Relaxed structures: amorphous SiO2/HfO2 with an oxide layer of 75% Tl and 25% Sn

Each slab has the added oxide between SiO2 below and HfO2 above. Learned potentials melted, quenched and relaxed it. DFT then relaxed only its middle, for up to 12 steps.

A slab (Hf24O103Si24Sn2Tl6), relaxed in r2SCAN:
159
Lattice="10.5 0 0 0 10.5 0 0 0 29" pbc="T T F"
O 0.461 9.756 5.098
O 0.655 1.933 5.204
O 9.621 7.134 5.293
O 3.019 0.403 5.531
O 9.746 4.379 5.597
Si 1.363 0.512 5.707
Si 9.87 8.713 5.792
O 8.379 9.39 5.782
Si 10.28 2.947 6.188
Si 9.252 5.818 6.241
O 5.738 10.232 6.211
O 7.651 5.815 6.646
O 3.642 8.702 6.649
Si 4.124 10.233 6.588
O 8.962 2.128 6.726
O 4.944 6.432 6.725
Si 7.14 9.61 6.839
O 2.16 6.698 7.188
O 0.056 8.493 7.245
O 1.25 0.537 7.324
Si 6.43 6.566 7.439
Si 3.674 7.267 7.36
O 0.745 3.134 7.504
O 6.796 8.162 7.502
O 10.139 5.967 7.597
Si 0.728 7.141 7.84
O 7.773 0.113 7.952
O 4.055 0.388 8.082
Si 8.644 1.46 8.178
Si 0.999 1.764 8.361
O 10.044 1.394 9.038
O 6.143 5.999 8.961
O 3.961 7.389 8.955
O 7.604 2.354 9.074
O 2.274 1.83 9.369
O 1.024 7.165 9.421
Si 3.74 1.05 9.502
O 5.003 2.01 9.872
Tl 9.103 4.643 10.143
Si 4.842 6.552 10.152
Si 6.569 2.101 10.334
O 3.325 5.854 10.604
O 3.601 10.362 10.566
Si 1.958 6.744 10.713
O 4.974 8.043 11.018
O 7.035 0.718 11.06
O 6.85 3.374 11.302
O 5.795 5.787 11.345
Tl 7.787 7.656 11.383
O 2.343 8.174 11.389
Si 3.733 8.997 11.437
O 0.863 6.006 11.664
O 0.045 3.494 11.892
Tl 0.274 1.129 12.176
Si 5.972 4.444 12.217
O 4.547 3.739 12.326
Si 6.916 0.234 12.632
Si 0.726 4.712 12.664
O 3.141 1.702 12.919
O 6.962 9.175 12.886
O 3.793 9.544 12.979
O 2.27 4.439 13.128
O 5.579 0.944 13.211
Si 3.401 3.292 13.35
O 8.101 0.958 13.457
Si 4.075 0.521 13.577
O 6.686 4.804 13.617
O 10.297 5.226 13.923
O 1.727 2.629 14.739
O 4.188 3.357 14.816
O 9.935 1.178 14.991
Si 8.273 1.281 15.047
Tl 3.072 6.587 14.992
O 3.889 0.456 15.194
O 7.514 2.647 15.402
Si 10.075 5.056 15.531
Tl 6.232 8.573 15.483
Si 0.471 2.195 15.641
Sn 6.709 4.443 15.605
Tl 9.871 8.414 15.793
O 10.122 3.495 15.944
Sn 3.22 2.137 16.038
O 8.53 5.513 16
O 7.931 0.141 16.145
O 5.162 5.617 16.122
O 0.813 5.827 16.237
O 1.4 1.413 16.76
O 6.702 4.267 17.738
O 3.728 1.987 17.898
O 2.934 4.443 17.891
O 3.043 6.992 17.996
O 6.319 9.546 18.024
O 10.001 9.627 17.959
O 6.538 6.827 18.134
O 9.871 6.989 18.081
O 6.467 1.556 18.167
O 9.833 1.625 18.211
O 10.002 4.497 18.231
Hf 4.718 5.671 18.166
O 2.951 9.914 18.179
Hf 8.151 0.346 18.285
Hf 1.243 5.62 18.325
Hf 8.274 5.62 18.393
Hf 1.064 0.302 18.492
Hf 4.805 0.295 18.586
Hf 6.535 2.992 19.565
Hf 9.963 3.048 19.631
Hf 3.072 3.126 19.576
O 4.828 4.199 19.631
Hf 6.453 8.199 19.611
Hf 2.97 8.283 19.599
Hf 9.927 8.256 19.615
O 8.194 9.395 19.733
O 1.32 4.138 19.819
O 8.175 4.175 19.858
O 1.172 9.349 19.91
O 1.357 1.639 19.962
O 1.252 6.856 19.992
O 4.706 6.87 19.988
O 4.718 9.377 19.998
O 4.716 1.644 20.119
O 8.184 1.626 20.07
O 8.239 6.868 20.079
O 2.985 2.769 21.724
O 6.487 2.77 21.724
O 9.988 2.768 21.727
O 2.988 8.02 21.722
O 6.491 8.021 21.721
O 9.991 8.021 21.72
O 2.987 0.242 21.917
O 6.489 0.245 21.919
O 9.987 0.241 21.921
O 2.988 5.493 21.92
O 6.486 5.493 21.919
O 9.985 5.493 21.921
Hf 1.237 1.357 22.208
Hf 4.738 1.357 22.206
Hf 8.239 1.358 22.21
Hf 1.237 6.606 22.204
Hf 4.737 6.608 22.206
Hf 8.235 6.607 22.207
Hf 2.987 4.02 23.309
Hf 6.485 4.02 23.309
Hf 9.986 4.021 23.311
Hf 2.987 9.271 23.306
Hf 6.488 9.271 23.306
Hf 9.987 9.268 23.308
O 1.237 2.725 23.681
O 4.737 2.724 23.679
O 8.238 2.726 23.681
O 1.237 5.166 23.732
O 4.737 5.166 23.733
O 8.233 5.166 23.735
O 1.237 7.975 23.676
O 4.739 7.976 23.677
O 8.238 7.976 23.678
O 1.238 10.416 23.734
O 4.737 10.417 23.731
O 8.237 10.417 23.736

A slab (Hf24O103Si24Sn2Tl6), relaxed in r2SCAN:
159
Lattice="10.5 0 0 0 10.5 0 0 0 29" pbc="T T F"
O 3.448 8.718 5.081
O 0.634 7.739 5.236
O 6.03 9.548 5.211
O 8.596 8.468 5.569
O 4.009 0.845 5.677
O 7.993 0.663 5.842
Si 2.166 7.961 5.807
Si 4.506 9.771 5.792
O 9.42 3.087 5.961
O 2.666 6.396 6.033
Si 7.485 9.611 5.984
O 3.148 3.468 6.145
O 9.349 5.873 6.052
Si 9.773 7.464 6.125
O 10.472 0.589 6.227
Si 9.185 1.55 6.52
Si 3.411 1.947 6.74
Si 2.521 4.906 6.741
Si 9.834 4.478 6.766
O 0.948 4.583 6.915
O 1.863 9.152 6.921
Si 1.078 0.036 7.282
O 2.069 1.305 7.398
O 4.611 9.432 7.39
O 7.209 9.273 7.546
O 10.144 7.732 7.702
O 4.399 2.02 8.037
O 8.902 1.745 8.121
O 3.348 5.159 8.098
O 9.188 4.302 8.255
Si 5.838 8.989 8.344
O 0.243 10.16 8.622
O 5.655 7.423 8.733
Si 9.444 2.94 9.1
Si 10.438 8.599 9.051
O 0.529 2.752 9.391
Si 3.98 1.979 9.657
Si 3.389 4.983 9.697
O 1.046 7.617 9.717
O 5.48 9.698 9.766
O 2.58 1.167 10.055
O 3.572 3.464 10.095
Si 5.962 6.657 10.14
O 7.381 5.86 10.198
O 9.416 8.896 10.286
O 8.664 3.43 10.433
O 1.993 5.353 10.389
O 4.666 5.729 10.353
O 5.261 1.661 10.58
Si 1.127 1.773 10.559
O 10.267 0.9 10.87
Si 0.962 6.477 10.87
Si 8.53 4.974 10.957
O 9.95 5.816 11.019
Si 5.156 9.194 11.297
O 5.987 7.761 11.358
Si 10.02 9.913 11.49
O 3.619 8.836 11.706
O 1.086 9.522 11.716
O 1.346 2.579 11.948
Si 5.604 1.448 12.189
O 1.56 7.1 12.256
O 5.799 10.293 12.29
O 7.07 2.139 12.544
O 7.975 4.703 12.463
Si 2.179 8.639 12.495
O 9.02 9.735 12.703
O 4.468 1.967 13.136
Tl 8.127 7.604 13.105
O 9.537 2.751 13.326
Si 8.006 3.263 13.251
Tl 3.722 4.101 13.261
Si 0.618 2.305 13.389
O 0.6 0.75 13.805
O 2.267 8.927 14.075
O 1.465 3.252 14.389
Tl 8.467 0.433 14.78
O 7.454 3.564 14.75
Sn 1.267 10.178 15.418
Tl 1.664 6.464 15.529
O 2.603 1.022 15.959
O 0.317 8.544 16.127
Hf 1.59 2.728 16.329
O 0.088 1.179 16.392
O 10.26 4.073 16.388
Tl 7.577 8.002 16.401
Sn 8.146 3.898 16.549
Tl 4.908 0.911 16.895
O 3.252 3.499 17.363
O 6.421 3.507 17.635
O 8.51 5.62 17.559
O 6.356 9.313 17.935
O 3.62 9.428 17.917
O 8.788 2.643 17.997
O 3.565 6.382 17.993
O 8.995 9.862 18.041
O 0.74 6.342 18.101
O 6.054 6.335 18.056
Hf 10.396 8.288 18.227
O 1.043 9.96 18.224
O 0.891 2.819 18.307
Hf 4.765 4.665 18.269
Hf 10.165 1.027 18.485
Hf 10.2 4.587 18.46
Hf 4.832 8.013 18.558
O 8.72 7.749 19.297
O 3.488 1.208 19.449
Hf 7.495 6.172 19.536
Hf 7.494 9.819 19.531
Hf 7.402 2.709 19.592
Hf 2.264 6.359 19.619
Hf 2.53 9.925 19.583
Hf 2.412 2.799 19.678
O 3.503 4.546 19.831
O 8.708 4.508 19.841
O 8.721 1.064 19.899
O 6.26 1.033 19.951
O 6.111 4.473 20.002
O 0.968 8.077 19.987
O 1 1.091 20.116
O 0.983 4.649 20.069
O 3.501 8.029 20.061
O 6.253 8.03 20.11
O 2.114 2.809 21.714
O 7.364 2.799 21.715
O 2.116 6.297 21.709
O 7.365 6.301 21.712
O 2.116 9.8 21.713
O 7.366 9.795 21.715
O 4.839 2.799 21.908
O 10.087 2.804 21.905
O 4.84 6.298 21.905
O 10.09 6.301 21.902
O 4.84 9.798 21.905
O 10.092 9.804 21.908
Hf 5.955 1.048 22.199
Hf 0.704 1.054 22.198
Hf 5.955 4.55 22.198
Hf 0.707 4.552 22.195
Hf 0.707 8.05 22.193
Hf 5.958 8.048 22.198
Hf 3.37 2.8 23.297
Hf 8.621 2.801 23.298
Hf 3.371 6.298 23.294
Hf 8.624 6.299 23.296
Hf 3.372 9.797 23.296
Hf 8.622 9.799 23.297
O 4.518 1.047 23.721
O 7.327 1.049 23.668
O 2.078 1.056 23.667
O 9.768 1.052 23.723
O 4.521 4.549 23.722
O 2.079 4.556 23.671
O 7.33 4.553 23.668
O 9.771 4.551 23.721
O 2.08 8.049 23.665
O 4.52 8.048 23.722
O 9.772 8.049 23.718
O 7.33 8.05 23.672

A slab (Hf24O103Si24Sn2Tl6), relaxed in r2SCAN:
159
Lattice="10.5 0 0 0 10.5 0 0 0 29" pbc="T T F"
O 6.463 9.793 5.237
O 0.962 0.732 5.29
O 8.982 10.395 5.297
O 3.79 0.089 5.518
O 9.45 2.54 5.538
O 8.366 7.775 5.474
O 7.145 3.904 5.617
O 9.337 5.275 5.847
Si 7.912 9.303 5.815
Si 9.97 1.032 5.898
O 4.889 5.607 5.92
O 4.597 8.189 5.965
Si 5.062 9.721 6.074
Si 2.286 0.317 6.154
O 4.737 3.018 6.16
Si 8.681 3.822 6.185
Si 5.747 4.28 6.352
Si 9.066 6.73 6.529
Si 4.341 6.861 6.825
O 0.046 7.358 6.859
O 1.889 9.407 6.866
O 2.49 1.681 7.028
O 2.732 6.909 7.171
Si 3.699 2.698 7.35
Si 1.471 7.931 7.423
O 7.829 9.237 7.449
O 9.979 0.842 7.513
O 5.452 10.163 7.614
O 8.748 3.639 7.805
O 8.011 6.479 7.789
O 3.157 4.156 7.89
O 6.177 4.528 7.903
O 5.326 6.929 8.135
O 0.675 4.201 8.529
Si 6.609 5.971 8.51
Si 6.807 9.943 8.504
O 4.516 2.015 8.569
O 7.729 0.736 8.941
Si 9.356 0.82 9.001
O 1.265 8.177 9.005
Si 9.733 3.743 9.092
Si 2.164 4.342 9.18
O 9.78 2.229 9.714
O 9.958 10.035 9.791
O 2.849 0.276 9.882
Si 3.897 1.512 9.906
O 6.231 9.355 9.918
O 6.651 5.889 10.106
O 9.367 4.848 10.209
Si 0.339 8.728 10.2
O 2.217 5.415 10.265
O 2.883 2.83 10.367
O 9.863 7.518 10.654
O 5.189 1.094 10.753
Tl 3.776 7.158 10.798
Si 9.56 6.043 11.312
Si 5.618 10.072 11.317
O 1.372 9.222 11.397
Si 2.623 10.266 11.444
Si 6.602 6.116 11.757
O 4.073 9.618 11.828
Tl 7.603 2.133 12.03
Si 2.791 2.715 12.111
O 2.26 1.159 12.24
O 8.189 6.065 12.159
O 5.971 7.51 12.169
O 0.196 5.77 12.393
O 4.313 2.797 12.539
O 5.794 4.899 12.468
O 6.671 10.292 12.467
O 1.907 3.91 12.643
Si 1.431 5.338 13.332
Si 5.249 3.739 13.54
O 2.457 6.583 13.559
Tl 10.303 8.542 13.834
O 6.517 2.926 14.055
Tl 6.828 8.502 14.156
O 2.474 9.291 14.409
O 4.21 4.19 14.67
O 0.955 4.878 14.8
O 2.25 2.006 15.11
Tl 7.773 1.152 15.313
Sn 2.968 7.572 15.362
O 0.074 9.951 15.631
Sn 2.002 0.182 15.742
Tl 8.996 5.398 15.729
Hf 2.471 3.875 15.761
O 4.749 8.413 15.841
O 3.251 5.853 16.338
O 1.798 8.219 16.982
O 3.574 0.364 17.284
O 1.094 3.633 17.317
O 6.185 0.489 17.39
O 8.817 3.526 17.365
O 9.184 7.674 17.355
O 1.08 0.67 17.522
O 3.61 3.613 17.487
O 9.036 0.486 17.623
O 6.088 3.79 17.552
Hf 10.331 9.274 17.609
Hf 4.798 5.462 17.724
Hf 4.931 9.232 17.689
Hf 5.084 2.111 17.979
Hf 10.263 2.232 18.001
O 4.221 7.383 18.184
O 6.686 6.029 18.304
O 6.629 8.947 18.77
Hf 7.683 3.949 18.943
Hf 7.623 0.314 19.038
Hf 8.043 7.349 18.986
Hf 2.367 7.521 18.991
Hf 2.361 0.461 19.137
Hf 2.242 3.986 19.091
O 1.44 5.804 19.06
O 1.182 9.193 19.213
O 6.531 2.1 19.345
O 3.782 2.025 19.514
O 1.187 2.225 19.492
O 3.963 5.234 19.494
O 8.9 5.571 19.547
O 9.051 9.213 19.503
O 3.783 9.415 19.469
O 9.002 2.231 19.566
O 2.613 0.398 21.181
O 7.866 0.404 21.167
O 2.614 3.887 21.188
O 7.866 3.899 21.167
O 2.616 7.385 21.18
O 7.868 7.397 21.164
O 5.137 0.399 21.364
O 10.391 0.4 21.376
O 5.139 3.897 21.37
O 10.392 3.898 21.379
O 5.14 7.396 21.36
O 10.394 7.4 21.371
Hf 4.019 2.147 21.666
Hf 9.275 2.15 21.659
Hf 4.021 5.646 21.665
Hf 9.277 5.65 21.655
Hf 4.023 9.146 21.658
Hf 9.278 9.149 21.656
Hf 6.607 0.4 22.749
Hf 6.61 7.399 22.747
Hf 1.359 0.396 22.767
Hf 1.357 3.894 22.772
Hf 6.61 3.9 22.752
Hf 1.358 7.395 22.765
O 2.65 2.14 23.145
O 7.897 2.153 23.124
O 2.649 5.644 23.14
O 7.898 5.653 23.119
O 2.65 9.141 23.128
O 7.897 9.15 23.116
O 0.206 2.147 23.196
O 5.458 2.149 23.186
O 0.206 5.65 23.192
O 5.459 5.653 23.186
O 0.207 9.147 23.193
O 5.459 9.149 23.179

A slab (Hf24O103Si24Sn2Tl6), relaxed in r2SCAN:
159
Lattice="10.5 0 0 0 10.5 0 0 0 29" pbc="T T F"
O 3.967 4.629 5.093
O 3.258 1.998 5.328
O 1.226 3.705 5.384
O 4.621 7.228 5.426
Si 2.859 3.557 5.688
O 6.643 5.344 5.756
Si 5.016 5.669 5.84
O 9.304 4.615 6.136
O 6.356 9.007 6.09
O 3.869 9.921 6.145
O 9.648 1.973 6.156
O 8.404 7.239 6.194
O 8.76 9.915 6.317
Si 10.417 3.417 6.367
Si 4.815 8.59 6.36
Si 8.084 5.656 6.521
Si 3.644 0.997 6.575
Si 7.81 8.662 6.722
Si 8.967 0.831 7.105
O 5.014 1.647 7.163
O 2.965 3.715 7.299
O 4.716 5.544 7.418
O 2.458 1.23 7.717
O 7.546 1.38 7.663
O 0.539 3.223 7.885
O 4.599 8.04 7.889
O 8.011 5.58 8.149
O 2.336 6.853 8.073
Si 6.07 1.26 8.31
Si 2.073 2.758 8.251
Si 3.93 6.607 8.315
O 9.85 0.458 8.399
O 7.625 8.585 8.355
O 5.637 10.237 8.679
O 10.43 6.488 8.873
O 0.984 8.976 8.965
Si 1.226 7.39 9.116
Si 8.931 6.003 9.448
Si 6.805 9.406 9.451
O 5.8 2.222 9.57
Si 0.147 10.198 9.602
O 2.542 3.1 9.736
O 4.182 6.285 9.884
O 7.72 0.128 10.144
O 1.037 0.874 10.315
O 9.113 4.569 10.264
O 8.363 7.038 10.491
O 1.87 7.232 10.606
O 6.284 8.954 10.971
O 9.982 9.494 10.96
Si 5.815 2.363 11.168
Si 3.194 6.47 11.193
O 9.64 2.358 11.349
Si 2.886 3.416 11.271
O 7.089 3.284 11.521
Si 8.68 3.648 11.511
O 2.701 4.966 11.614
Si 7.053 10.297 11.605
Si 0.561 1.67 11.66
O 4.404 2.986 11.653
Tl 6.377 6.308 11.923
O 5.992 0.951 11.978
O 1.782 2.606 12.149
Tl 10.39 6.346 12.252
O 3.814 7.211 12.431
Si 9.784 9.835 12.544
O 8.161 10.047 12.751
O 0.223 0.622 12.853
O 8.907 4.306 12.975
Tl 2.944 9.134 13.512
O 10.263 8.753 13.623
O 6.439 5.519 14.464
Sn 7.736 4.152 14.625
O 7.553 2.206 14.821
O 0.054 6.587 14.793
Tl 6.717 8.651 14.977
Tl 4.04 5.4 15.177
Si 10.455 8.189 15.198
Tl 3.331 1.35 15.411
O 5.741 0.36 15.561
O 1.367 8.678 15.82
Si 6.463 1.723 15.939
O 9.075 8.488 15.993
O 5.381 2.96 16.093
O 1.7 3.894 16.089
O 9.067 4.269 16.072
Sn 0.316 5.246 16.189
O 7.173 1.787 17.497
O 0.392 6.813 17.57
O 3.594 9.724 17.721
O 3.577 4.5 17.849
O 3.614 7.226 17.783
O 6.945 7.198 17.844
O 6.965 9.674 17.797
O 0.037 1.925 17.895
O 3.476 1.969 17.852
O 7.014 4.332 17.921
Hf 1.853 8.545 17.942
O 0.043 4.383 18.046
O 0.007 9.474 18.01
Hf 8.665 8.582 18.075
Hf 1.84 3.275 18.161
Hf 8.802 3.304 18.164
Hf 5.206 3.367 18.151
Hf 5.257 8.544 18.246
Hf 0.054 0.557 19.341
Hf 3.515 0.609 19.346
Hf 7.023 0.631 19.324
Hf 7.039 5.846 19.346
Hf 0.095 5.903 19.432
Hf 3.534 5.925 19.354
O 1.843 9.995 19.494
O 1.838 4.752 19.632
O 5.274 4.828 19.643
O 8.793 4.778 19.621
O 5.276 10.015 19.649
O 8.711 10.04 19.574
O 5.37 2.056 19.718
O 1.767 7.329 19.74
O 8.894 7.306 19.689
O 1.808 2.006 19.83
O 8.644 2.064 19.766
O 5.256 7.334 19.841
O 0.038 0.924 21.468
O 3.542 0.924 21.473
O 7.039 0.926 21.471
O 0.04 6.173 21.469
O 3.542 6.174 21.471
O 7.035 6.175 21.473
O 0.042 3.449 21.664
O 3.543 3.451 21.664
O 7.037 3.452 21.666
O 0.04 8.701 21.664
O 3.543 8.701 21.665
O 7.038 8.703 21.663
Hf 1.792 2.335 21.952
Hf 5.29 2.334 21.956
Hf 8.789 2.336 21.953
Hf 1.79 7.587 21.95
Hf 5.291 7.584 21.954
Hf 8.789 7.587 21.953
Hf 0.042 4.921 23.052
Hf 3.542 4.921 23.055
Hf 7.039 4.92 23.057
Hf 0.041 10.174 23.053
Hf 3.543 10.17 23.056
Hf 7.041 10.172 23.055
O 1.787 0.967 23.425
O 5.294 0.965 23.431
O 8.792 0.965 23.428
O 1.788 6.215 23.422
O 5.29 6.214 23.429
O 8.792 6.212 23.423
O 1.793 3.773 23.479
O 5.289 3.771 23.486
O 8.79 3.771 23.479
O 1.793 9.025 23.477
O 5.291 9.022 23.482
O 8.789 9.023 23.479

A slab (Hf24O103Si24Sn2Tl6), relaxed in r2SCAN:
159
Lattice="10.5 0 0 0 10.5 0 0 0 30" pbc="T T F"
O 2.502 4.258 5.497
O 5.231 5.897 5.719
O 10.445 3.09 5.915
Si 3.899 4.96 6.146
O 7.493 2.953 6.341
O 7.966 6.501 6.376
Si 1.437 3.488 6.51
O 4.702 3.563 6.474
Si 9.06 3.06 6.856
Si 6.396 6.218 6.863
O 0.376 6.528 6.889
O 3.147 6.063 7.119
O 2.119 2.193 7.174
Si 6.14 3.351 7.223
Si 9.309 6.097 7.259
O 9.16 4.525 7.5
O 5.918 7.503 7.719
O 6.425 4.864 7.8
Si 1.668 5.991 7.809
O 9.197 1.808 7.889
O 1.319 4.409 7.87
O 5.834 2.175 8.293
O 3.481 0.656 8.539
O 5.696 10.062 8.457
Si 2.323 1.757 8.727
O 9.209 6.753 8.707
Si 6.169 8.598 8.878
Si 5.029 0.92 8.957
O 7.749 8.847 9.07
O 0.892 1.212 9.248
O 1.892 6.64 9.289
Si 9.854 1.72 9.371
O 2.696 2.918 9.78
Si 8.679 7.73 9.813
O 9.505 3.153 10.046
O 5.602 8.041 10.227
O 9.286 0.623 10.44
O 9.949 8.541 10.361
O 5.129 1.3 10.566
O 0.121 5.458 10.688
Si 1.567 6.157 10.806
O 8.001 6.821 10.981
O 3.3 8.776 11.044
Si 2.37 3.341 11.32
Si 10.057 4.063 11.251
O 2.547 4.957 11.322
Si 9.848 9.86 11.273
Si 4.666 7.985 11.487
O 5.388 3.841 11.646
O 0.911 9.995 11.787
Si 4.984 2.263 11.903
O 0.81 3.168 11.851
O 4.512 6.443 11.887
O 1.47 7.336 11.924
Si 2.053 8.86 12.091
O 3.342 2.417 12.221
O 8.927 4.583 12.3
Si 8.13 6.04 12.396
O 8.769 9.557 12.466
Si 5.175 5.144 12.66
O 5.27 8.813 12.745
O 6.698 5.667 13.009
O 5.772 1.664 13.167
O 8.888 7.036 13.436
O 2.762 9.235 13.51
Si 9.033 8.63 13.802
O 4.334 4.75 13.942
Si 4.31 9.011 14.052
Tl 0.546 1.008 14.215
O 10.456 9.043 14.328
Tl 2.072 5.577 14.533
O 8.428 1.362 14.576
Sn 6.646 0.656 14.731
O 4.929 10.202 14.94
O 4.308 7.689 14.953
O 7.803 8.905 14.956
Tl 8.12 3.794 15.209
Tl 4.383 3.076 15.722
O 1.986 3.361 15.916
Tl 0.628 8.257 16.497
Sn 7.764 7.813 16.652
O 6.611 0.854 16.764
O 8.989 6.316 16.864
Hf 4.047 7.785 16.903
O 2.746 9.349 16.924
O 9.972 3.552 17.008
O 2.768 6.309 16.96
Si 1.039 3.073 17.139
O 6.123 6.83 17.093
Tl 9.364 0.635 17.313
O 1.285 1.612 17.859
O 7.57 9.109 18.194
Hf 9.726 5.279 18.416
O 4.661 9.248 18.428
Hf 6.011 0.287 18.537
O 4.294 1.347 18.536
O 1.245 4.038 18.522
Hf 2.596 0.064 18.624
O 4.414 4.233 18.602
O 7.782 4.471 18.64
O 0.804 6.501 18.714
O 4.344 6.75 18.805
Hf 6.017 5.522 18.92
O 0.919 9.448 18.857
Hf 2.634 5.653 18.967
O 9.164 6.997 19.648
O 6.442 1.852 19.777
O 9.569 1.907 19.849
Hf 4.328 2.827 20.04
Hf 0.6 8.038 20.105
O 2.528 1.756 20.22
Hf 0.858 2.79 20.173
Hf 7.981 3.085 20.159
O 6.327 7.034 20.204
Hf 4.411 8.234 20.211
Hf 7.879 8.411 20.157
O 2.538 7.164 20.369
O 9.762 4.377 20.482
O 2.992 9.706 20.496
O 6.156 9.657 20.538
O 2.7 4.292 20.602
O 6.091 4.285 20.611
O 9.572 9.4 20.682
O 0.912 3.161 22.236
O 4.409 3.161 22.236
O 7.911 3.163 22.235
O 0.913 8.411 22.238
O 4.41 8.411 22.239
O 7.914 8.412 22.238
O 0.915 0.437 22.432
O 4.415 0.437 22.432
O 7.915 0.438 22.43
O 0.917 5.688 22.433
O 4.416 5.688 22.432
O 7.917 5.69 22.43
Hf 2.665 4.573 22.722
Hf 6.166 4.574 22.72
Hf 9.666 4.575 22.72
Hf 2.665 9.823 22.724
Hf 6.165 9.825 22.721
Hf 9.665 9.824 22.722
Hf 0.916 1.91 23.82
Hf 4.416 1.91 23.821
Hf 7.916 1.911 23.819
Hf 0.917 7.159 23.823
Hf 4.417 7.158 23.823
Hf 7.917 7.159 23.822
O 2.666 0.762 24.246
O 6.167 0.763 24.245
O 9.665 0.762 24.246
O 2.662 3.203 24.195
O 6.163 3.204 24.191
O 9.663 3.204 24.192
O 2.668 6.011 24.247
O 6.168 6.012 24.246
O 9.667 6.013 24.246
O 2.662 8.453 24.198
O 6.163 8.454 24.194
O 9.665 8.454 24.196

A slab (Hf24O103Si24Sn2Tl6), relaxed in r2SCAN:
159
Lattice="10.5 0 0 0 10.5 0 0 0 29" pbc="T T F"
O 4.016 4.548 5.214
O 1.372 5.433 5.333
O 9.2 5.596 5.286
O 5.059 8.904 5.295
O 6.581 5.103 5.42
O 3.246 7.139 5.394
O 7.426 7.683 5.46
O 7.062 10.428 5.532
O 5.934 2.507 5.578
O 8.515 2.015 5.681
O 2.529 9.743 5.672
Si 2.9 5.617 5.801
O 0.161 3.307 5.854
Si 5.436 4.038 5.886
Si 7.759 6.128 5.868
O 0.315 0.647 5.984
Si 0.003 4.905 6.007
Si 3.629 8.592 5.966
Si 6.535 8.962 5.961
Si 7.073 1.446 6.112
Si 9.963 1.967 6.384
Si 1.467 10.311 6.757
O 2.956 5.472 7.427
O 5.168 4.098 7.501
O 7.894 6.068 7.479
O 0.84 8.974 7.476
O 10.377 5.223 7.606
O 3.792 8.636 7.601
O 6.391 8.9 7.6
O 7.075 1.338 7.73
O 2.117 0.875 7.831
O 9.82 1.981 8.004
O 5.305 6.587 7.96
Si 4.356 5.309 8.225
O 4.625 1.343 8.31
Si 5.158 8.145 8.343
Si 9.157 5.873 8.459
Si 10.483 8.73 8.838
O 9.658 7.343 8.936
Si 6.093 1.673 8.955
O 9.435 9.991 8.975
Si 3.169 1.134 9.071
Si 9.901 1.032 9.342
O 6.507 3.123 9.63
O 8.526 5.017 9.698
O 3.958 5.28 9.759
O 5.265 8.342 9.902
O 3.11 2.464 10.023
O 0.831 0.856 10.095
O 0.962 8.73 10.117
O 3.074 10.351 10.149
O 6.228 0.593 10.165
O 8.887 1.639 10.436
Si 7.305 4.264 10.492
Si 1.413 10.046 11.025
O 6.199 5.308 11.08
Si 4.564 5.432 11.248
Sn 4.075 8.757 11.358
Si 5.891 0.733 11.749
Si 3.365 2.635 11.655
Tl 8.179 8.722 11.663
O 8.015 3.615 11.815
Si 8.522 2.085 11.947
O 4.76 1.817 12.019
O 3.883 4.179 12.017
O 4.152 6.828 11.974
O 0.127 10.11 12.139
O 2.389 9.251 12.191
O 5.495 9.761 12.312
O 7.28 1.163 12.465
O 2.163 2.155 12.531
O 9.694 1.889 13.033
Si 10.234 0.402 13.503
Tl 1.864 7.431 13.975
O 8.96 10.098 14.134
O 0.921 0.383 14.586
Tl 1.843 3.426 14.584
Tl 5.077 3.907 14.993
Tl 4.892 10.357 15.24
Tl 8.912 4.394 15.362
O 2.752 9.194 15.513
O 3.711 2.133 15.88
O 10.442 2.718 15.873
Si 1.389 9.96 15.878
O 7.361 8.107 15.988
O 0.15 8.83 16.047
Hf 8.696 9.488 16.033
O 1.37 0.503 17.156
O 8.452 0.577 17.346
O 5.282 6.145 17.638
O 9.017 6.066 17.579
Hf 0.142 2.217 17.718
O 5.497 3.398 17.718
O 1.875 6.101 17.666
O 5.455 0.868 17.763
Hf 3.773 2.172 17.825
O 1.922 3.195 17.838
O 8.74 3.238 17.832
O 5.245 8.636 17.756
Hf 6.994 7.381 17.889
O 8.91 8.569 17.939
O 1.896 8.547 18.046
Hf 0.163 7.304 18.131
Hf 7.079 2.06 18.215
Hf 3.592 7.34 18.191
O 3.383 0.589 19.146
Hf 1.875 4.696 19.247
Hf 8.892 4.771 19.227
O 10.484 0.701 19.296
Hf 5.378 4.79 19.252
Hf 5.297 9.966 19.27
Hf 8.8 10.014 19.337
Sn 1.68 10.069 19.3
O 7.146 5.897 19.362
O 0.107 3.429 19.625
O 0.141 5.933 19.572
O 3.607 5.907 19.575
O 7.029 8.637 19.641
O 7.143 0.69 19.662
O 3.693 3.402 19.663
O 7.072 3.399 19.765
O 3.736 8.6 19.801
O 0.066 8.66 19.776
O 1.856 4.546 21.386
O 5.358 4.547 21.385
O 8.856 4.546 21.384
O 1.855 9.798 21.397
O 5.358 9.797 21.395
O 8.854 9.798 21.4
O 1.856 2.017 21.584
O 5.354 2.018 21.585
O 8.855 2.019 21.586
O 1.856 7.272 21.589
O 5.355 7.271 21.588
O 8.856 7.271 21.59
Hf 0.106 3.132 21.866
Hf 3.605 3.131 21.869
Hf 7.104 3.133 21.867
Hf 0.106 8.386 21.882
Hf 3.606 8.384 21.879
Hf 7.106 8.385 21.88
Hf 1.855 0.549 22.979
Hf 5.355 0.546 22.978
Hf 8.854 0.55 22.98
Hf 1.855 5.793 22.971
Hf 5.355 5.794 22.971
Hf 8.855 5.792 22.971
O 0.105 4.498 23.341
O 3.607 4.497 23.342
O 7.108 4.499 23.341
O 0.106 1.694 23.396
O 3.604 1.692 23.399
O 7.103 1.694 23.397
O 0.106 6.938 23.4
O 3.604 6.938 23.401
O 7.103 6.939 23.4
O 3.61 9.75 23.353
O 0.106 9.752 23.356
O 7.104 9.752 23.356
